Relaxed crystal structures

La2Si4CN6 (Pnma), relaxed in r2SCAN+rVV10:
{"group": "Pnma", "cell": {"a": 10.148, "b": 5.998, "c": 10.536}, "sites": [["La", "4c", 0.0485, 0.25, 0.1054], ["La", "4c", 0.4085, 0.25, 0.0603], ["Si", "4c", 0.0174, 0.25, 0.7395], ["Si", "4c", 0.2975, 0.25, 0.5756], ["Si", "8d", 0.2279, 0.0036, 0.3301], ["C", "4c", 0.2048, 0.25, 0.7363], ["N", "4c", 0.27, 0.25, 0.254], ["N", "4c", 0.4655, 0.25, 0.6072], ["N", "8d", 0.0548, 0.5201, 0.3339], ["N", "8d", 0.2213, 0.5096, 0.9867]]}

C3N4 (P-6m2), relaxed in r2SCAN+rVV10:
{"group": "P-6m2", "cell": {"a": 4.751, "c": 6.206}, "sites": [["N", "1a", 0, 0, 0], ["C", "3j", 0.1762, 0.8238, 0], ["N", "3j", 0.4967, 0.5033, 0], ["N", "1d", "1/3", "2/3", 0.5], ["C", "3k", 0.5102, 0.4898, 0.5], ["N", "3k", 0.83, 0.17, 0.5]]}

Si3N4 (P63/m), relaxed in r2SCAN+rVV10:
{"group": "P6_3/m", "cell": {"a": 7.597, "c": 2.903}, "sites": [["Si", "6h", 0.175, 0.769, 0.25], ["N", "6h", 0.3303, 0.0309, 0.25], ["N", "2c", "1/3", "2/3", 0.25]]}

Si10N13 (P-6), relaxed in r2SCAN+rVV10:
{"group": "P-6", "cell": {"a": 9.594, "c": 5.84}, "sites": [["Si", "2i", "2/3", "1/3", 0.1921], ["Si", "3j", 0.1571, 0.2126, 0], ["Si", "3k", 0.1569, 0.2121, 0.5], ["Si", "3j", 0.3873, 0.0992, 0], ["Si", "3k", 0.3893, 0.1, 0.5], ["Si", "6l", 0.3991, 0.5285, 0.2502], ["N", "2h", "1/3", "2/3", 0.2493], ["N", "3j", 0.1872, 0.0477, 0], ["N", "3k", 0.1878, 0.0477, 0.5], ["N", "6l", 0.2381, 0.3297, 0.2499], ["N", "3j", 0.5114, 0.5611, 0], ["N", "3k", 0.511, 0.5617, 0.5], ["N", "6l", 0.469, 0.2053, 0.2529]]}

SiCN (Pbcn), relaxed in r2SCAN+rVV10:
{"group": "Pbcn", "cell": {"a": 10.634, "b": 5.568, "c": 4.938}, "sites": [["C", "8d", 0.0311, 0.9666, 0.1172], ["Si", "8d", 0.2022, 0.8812, 0.0871], ["N", "8d", 0.2652, 0.8764, 0.4088]]}

C3N4 (P-6m2), relaxed in r2SCAN+rVV10:
{"group": "P-6m2", "cell": {"a": 4.752, "c": 3.405}, "sites": [["N", "1a", 0, 0, 0], ["C", "3j", 0.1767, 0.8233, 0], ["N", "3j", 0.4967, 0.5033, 0]]}

C3N4 (R3m), relaxed in r2SCAN+rVV10:
{"group": "R3m", "cell": {"a": 4.751, "c": 9.313}, "sites": [["N", "3a", 0, 0, 0], ["C", "9b", 0.1765, 0.8235, -0.001], ["N", "9b", 0.4967, 0.5033, -0.0011]]}

C3N4 (Cmcm), relaxed in r2SCAN+rVV10:
{"group": "Cmcm", "cell": {"a": 7.087, "b": 12.278, "c": 6.167}, "sites": [["N", "4c", 0, 0.7018, 0.25], ["N", "4c", 0, 0.0356, 0.25], ["C", "4c", 0, 0.5895, 0.25], ["C", "4c", 0, 0.9158, 0.25], ["C", "8g", 0.1678, 0.758, 0.25], ["C", "8g", 0.3199, 0.595, 0.25], ["N", "8g", 0.1657, 0.866, 0.25], ["N", "8g", 0.3282, 0.7032, 0.25], ["N", "8g", 0.163, 0.5372, 0.25]]}

La2(N2)(CN2) (R-3m), relaxed in r2SCAN+rVV10:
{"group": "R-3m", "cell": {"a": 3.92, "c": 26.078}, "sites": [["La", "6c", 0, 0, 0.2709], ["N", "6c", 0, 0, 0.0277], ["C", "3b", 0, 0, 0.5], ["N", "6c", 0, 0, 0.4528]]}

C3N4 (P-6m2), relaxed in r2SCAN+rVV10:
{"group": "P-6m2", "cell": {"a": 4.751, "c": 12.414}, "sites": [["N", "1a", 0, 0, 0], ["C", "3j", 0.1762, 0.8238, 0], ["N", "3j", 0.4967, 0.5033, 0], ["N", "2h", "1/3", "2/3", 0.2492], ["C", "6n", 0.5099, 0.4901, 0.25], ["N", "6n", 0.83, 0.17, 0.2501], ["N", "1f", "2/3", "1/3", 0.5], ["C", "3k", 0.8436, 0.1564, 0.5], ["N", "3k", 0.1633, 0.8367, 0.5]]}
